Relaxed structures from a DFT study of the reaction O-ZnEt* + O → O-Zn(CH2CH2)* + OH (hydrogen abstraction by a radical; following O-H* + ZnEt2 → O-ZnEt* + C2H6; the grafted Zn is bonded to one O and one OH of the surface) on hydroxylated wurtzite ZnO(0001), with 5.6 bridging OH per nm²

They can include metastable forms and reference structures, such as a clean host or a free molecule. Learned potentials proposed many of the starting structures, and made any amorphous part.

A slab (C2H15O54Zn49, net moment 1 μB), relaxed in r2SCAN+rVV10 with the first 54 atoms held:
120
Lattice="11.174 0 0 -5.587 9.677 0 0 0 27.5" pbc="T T F"
H 0.863 1.576 6
H 6.45 1.576 6
H 0.863 4.802 6
H 6.45 4.801 6
H 0.863 8.027 6
H 6.45 8.027 6
O 0.86 1.577 6.964
O 6.447 1.577 6.964
O 3.672 3.197 6.997
O 9.259 3.197 6.997
O 0.86 4.803 6.964
O 6.447 4.803 6.964
O -1.915 6.423 6.997
O 3.672 6.423 6.997
O 0.86 8.028 6.964
O 6.447 8.029 6.964
O -1.915 9.648 6.997
O 3.672 9.649 6.997
Zn 4.475 1.585 7.592
Zn 10.062 1.585 7.592
Zn 1.898 3.19 7.625
Zn 7.486 3.19 7.625
Zn -1.112 4.81 7.592
Zn 4.475 4.81 7.592
Zn -3.689 6.416 7.625
Zn 1.899 6.416 7.625
Zn -1.112 8.036 7.592
Zn 4.475 8.036 7.592
Zn -3.689 9.642 7.625
Zn 1.898 9.642 7.625
O 4.606 1.587 9.586
O 10.193 1.587 9.586
O 1.751 3.179 9.559
O 7.339 3.179 9.559
O -0.981 4.812 9.586
O 4.606 4.812 9.586
O 1.752 6.405 9.559
O 7.339 6.405 9.559
O -0.981 8.038 9.586
O 4.606 8.038 9.586
O -3.836 9.63 9.559
O 1.751 9.63 9.559
Zn 3.638 3.2 10.166
Zn 9.225 3.2 10.166
Zn -1.949 6.425 10.166
Zn 3.638 6.425 10.166
Zn -1.949 9.651 10.166
Zn 3.638 9.651 10.166
Zn 0.864 1.565 10.272
Zn 6.451 1.565 10.272
Zn 0.864 4.791 10.272
Zn 6.451 4.79 10.272
Zn 0.864 8.016 10.272
Zn 6.451 8.016 10.272
O 9.156 3.183 12.127
O -1.987 6.4 12.139
O 3.603 6.431 12.137
O -1.98 9.628 12.132
O 3.602 9.661 12.141
O 6.444 1.561 12.226
O 3.564 3.193 12.155
O 6.446 4.814 12.225
O 6.477 8.006 12.228
O 0.9 8.05 12.23
O 0.895 1.576 12.259
O 0.896 4.809 12.254
Zn 4.541 1.58 12.701
Zn 10.146 1.596 12.699
Zn -1.03 4.779 12.68
Zn 4.543 4.805 12.702
Zn -1.012 8.014 12.671
Zn 4.568 8.045 12.689
Zn 7.33 3.188 12.892
Zn 1.798 6.445 12.918
Zn 7.379 6.397 12.946
Zn -3.786 9.608 12.899
Zn 1.798 9.661 12.95
Zn 1.77 3.196 12.981
O 4.473 1.558 14.643
O -1.033 4.691 14.618
O 4.485 4.806 14.645
O -0.996 7.966 14.611
O 4.574 8.085 14.628
O 10.158 1.651 14.651
O 7.258 3.188 14.872
O 1.837 6.518 14.942
O -3.74 9.548 14.914
O 7.429 0.032 14.964
O 7.425 6.37 14.957
O 1.724 3.2 15.104
Zn 9.344 0.017 15.344
Zn 9.149 3.168 15.28
Zn -1.811 6.362 15.291
Zn 3.749 6.469 15.316
Zn -1.839 9.568 15.314
Zn 0.773 1.455 15.411
Zn 3.695 3.186 15.361
Zn 6.239 1.582 15.544
Zn 6.254 4.8 15.55
Zn 0.738 4.942 15.469
Zn 6.32 7.978 15.545
Zn 0.742 8.086 15.536
O 10.955 0.093 16.7
O 5.294 3.165 16.741
O 5.322 6.457 16.706
O -0.269 9.544 16.695
O -0.289 6.111 16.791
O 9.207 3.324 17.328
H 10.815 0.28 17.633
H 5.15 6.526 17.65
H -0.382 9.425 17.642
H 5.11 3.118 17.684
H 8.339 3.06 17.652
Zn -1.529 5.142 17.696
H -3.241 6.989 18.558
H 7.223 5.312 18.815
C -3.129 5.998 18.984
C -2.115 5.705 19.862
H -1.356 6.438 20.108
H -2.072 4.752 20.375

A slab (C2H15O54Zn49, net moment 1 μB), relaxed in r2SCAN+rVV10 with the first 54 atoms held:
120
Lattice="11.174 0 0 -5.587 9.677 0 0 0 27.5" pbc="T T F"
H 0.863 1.576 6
H 6.45 1.576 6
H 0.863 4.802 6
H 6.45 4.801 6
H 0.863 8.027 6
H 6.45 8.027 6
O 0.86 1.577 6.964
O 6.447 1.577 6.964
O 3.672 3.197 6.997
O 9.259 3.197 6.997
O 0.86 4.803 6.964
O 6.447 4.803 6.964
O -1.915 6.423 6.997
O 3.672 6.423 6.997
O 0.86 8.028 6.964
O 6.447 8.029 6.964
O -1.915 9.648 6.997
O 3.672 9.649 6.997
Zn 4.475 1.585 7.592
Zn 10.062 1.585 7.592
Zn 1.898 3.19 7.625
Zn 7.486 3.19 7.625
Zn -1.112 4.81 7.592
Zn 4.475 4.81 7.592
Zn -3.689 6.416 7.625
Zn 1.899 6.416 7.625
Zn -1.112 8.036 7.592
Zn 4.475 8.036 7.592
Zn -3.689 9.642 7.625
Zn 1.898 9.642 7.625
O 4.606 1.587 9.586
O 10.193 1.587 9.586
O 1.751 3.179 9.559
O 7.339 3.179 9.559
O -0.981 4.812 9.586
O 4.606 4.812 9.586
O 1.752 6.405 9.559
O 7.339 6.405 9.559
O -0.981 8.038 9.586
O 4.606 8.038 9.586
O -3.836 9.63 9.559
O 1.751 9.63 9.559
Zn 3.638 3.2 10.166
Zn 9.225 3.2 10.166
Zn -1.949 6.425 10.166
Zn 3.638 6.425 10.166
Zn -1.949 9.651 10.166
Zn 3.638 9.651 10.166
Zn 0.864 1.565 10.272
Zn 6.451 1.565 10.272
Zn 0.864 4.791 10.272
Zn 6.451 4.79 10.272
Zn 0.864 8.016 10.272
Zn 6.451 8.016 10.272
O 9.159 3.181 12.134
O 3.597 6.434 12.14
O -1.978 9.625 12.137
O 3.609 9.659 12.138
O 6.435 1.558 12.222
O 3.567 3.194 12.159
O 6.44 4.827 12.227
O -1.985 6.396 12.153
O 6.48 8.003 12.234
O 0.9 8.052 12.236
O 0.906 1.575 12.258
O 0.89 4.809 12.264
Zn 4.535 1.578 12.707
Zn 10.16 1.589 12.682
Zn -1.03 4.776 12.694
Zn 4.537 4.809 12.701
Zn -1.011 8.015 12.676
Zn 4.57 8.043 12.69
Zn 7.315 3.19 12.855
Zn 1.796 6.445 12.917
Zn -3.784 9.607 12.902
Zn 1.807 9.668 12.932
Zn 1.773 3.196 12.981
Zn 7.379 6.4 12.955
O 10.185 1.638 14.637
O 4.473 4.819 14.649
O -0.982 7.965 14.629
O 4.574 8.084 14.631
O 4.47 1.561 14.655
O -1.046 4.669 14.651
O 7.232 3.19 14.834
O 7.453 0.06 14.947
O -3.736 9.539 14.923
O 7.428 6.364 14.987
O 1.823 6.528 14.958
O 1.73 3.204 15.114
Zn 9.111 3.109 15.198
Zn -1.803 6.366 15.284
Zn 3.74 6.478 15.328
Zn -1.837 9.569 15.326
Zn 9.36 0.019 15.357
Zn 0.793 1.457 15.422
Zn 3.7 3.192 15.362
Zn 6.241 1.584 15.542
Zn 6.243 4.799 15.529
Zn 0.751 4.942 15.466
Zn 6.314 7.985 15.548
Zn 0.78 8.138 15.493
O 10.957 0.111 16.711
O 5.346 3.191 16.748
O 5.308 6.48 16.73
O -0.242 9.553 16.691
O -0.326 6.035 16.863
O 8.963 3.147 17.328
H 8.007 3.146 17.479
Zn -1.435 4.806 17.517
H 10.798 0.297 17.642
H -0.307 9.466 17.646
H 5.138 3.189 17.687
H 5.086 6.571 17.662
H 7.391 6.53 17.898
C -2.979 6.531 18.631
H -2.253 7.333 18.566
H 7.555 4.783 19.636
C -2.892 5.586 19.572
H -2.106 5.594 20.32

A slab (C2H15O54Zn49, net moment 1 μB), relaxed in r2SCAN+rVV10 with the first 54 atoms held:
120
Lattice="11.174 0 0 -5.587 9.677 0 0 0 27.5" pbc="T T F"
H 0.863 1.576 6
H 6.45 1.576 6
H 0.863 4.802 6
H 6.45 4.801 6
H 0.863 8.027 6
H 6.45 8.027 6
O 0.86 1.577 6.964
O 6.447 1.577 6.964
O 3.672 3.197 6.997
O 9.259 3.197 6.997
O 0.86 4.803 6.964
O 6.447 4.803 6.964
O -1.915 6.423 6.997
O 3.672 6.423 6.997
O 0.86 8.028 6.964
O 6.447 8.029 6.964
O -1.915 9.648 6.997
O 3.672 9.649 6.997
Zn 4.475 1.585 7.592
Zn 10.062 1.585 7.592
Zn 1.898 3.19 7.625
Zn 7.486 3.19 7.625
Zn -1.112 4.81 7.592
Zn 4.475 4.81 7.592
Zn -3.689 6.416 7.625
Zn 1.899 6.416 7.625
Zn -1.112 8.036 7.592
Zn 4.475 8.036 7.592
Zn -3.689 9.642 7.625
Zn 1.898 9.642 7.625
O 4.606 1.587 9.586
O 10.193 1.587 9.586
O 1.751 3.179 9.559
O 7.339 3.179 9.559
O -0.981 4.812 9.586
O 4.606 4.812 9.586
O 1.752 6.405 9.559
O 7.339 6.405 9.559
O -0.981 8.038 9.586
O 4.606 8.038 9.586
O -3.836 9.63 9.559
O 1.751 9.63 9.559
Zn 3.638 3.2 10.166
Zn 9.225 3.2 10.166
Zn -1.949 6.425 10.166
Zn 3.638 6.425 10.166
Zn -1.949 9.651 10.166
Zn 3.638 9.651 10.166
Zn 0.864 1.565 10.272
Zn 6.451 1.565 10.272
Zn 0.864 4.791 10.272
Zn 6.451 4.79 10.272
Zn 0.864 8.016 10.272
Zn 6.451 8.016 10.272
O 3.56 3.193 12.147
O 9.154 3.182 12.121
O -1.989 6.405 12.13
O 3.611 6.431 12.127
O -1.986 9.64 12.121
O 3.589 9.664 12.144
O 6.453 1.557 12.229
O 0.9 4.808 12.242
O 6.454 4.803 12.223
O 0.9 8.047 12.22
O 6.477 8.006 12.224
O 0.879 1.577 12.259
Zn 4.548 1.585 12.698
Zn 10.129 1.599 12.727
Zn -1.029 4.779 12.667
Zn 4.548 4.803 12.696
Zn -1.012 8.025 12.661
Zn 4.564 8.052 12.686
Zn 7.342 3.18 12.923
Zn 1.804 6.446 12.914
Zn 7.378 6.394 12.945
Zn -3.788 9.613 12.899
Zn 1.766 3.194 12.982
Zn 1.785 9.647 12.985
O 4.475 1.577 14.63
O -1.024 4.705 14.59
O 4.495 4.804 14.629
O -1.017 8.002 14.584
O 4.573 8.091 14.62
O 10.126 1.658 14.678
O 7.283 3.177 14.898
O 7.43 6.371 14.946
O 1.863 6.502 14.909
O -3.748 9.564 14.904
O 1.81 9.662 14.994
O 1.716 3.196 15.089
Zn -1.807 6.372 15.249
Zn 9.315 0.007 15.347
Zn 3.758 6.466 15.307
Zn -1.846 9.592 15.311
Zn 0.748 1.458 15.419
Zn 3.687 3.196 15.359
Zn 9.174 3.216 15.363
Zn 0.737 4.945 15.452
Zn 6.317 7.984 15.54
Zn 6.233 1.569 15.562
Zn 6.255 4.788 15.564
Zn 0.675 8.002 15.625
O 10.954 0.065 16.689
O 5.264 3.176 16.722
O -0.232 6.252 16.676
O 5.338 6.444 16.681
O -0.313 9.577 16.701
O -1.66 3.602 17.294
H 10.886 0.166 17.643
H 5.23 6.497 17.635
H -0.468 9.496 17.645
H 5.129 3.167 17.674
H 8.954 3.094 17.888
Zn -1.416 5.484 17.869
H -3.67 7.766 17.981
C -3.032 7.494 18.815
H 7.51 5.455 18.933
C -2.841 6.128 19.176
H -2.426 8.279 19.248
H -2.448 5.944 20.175
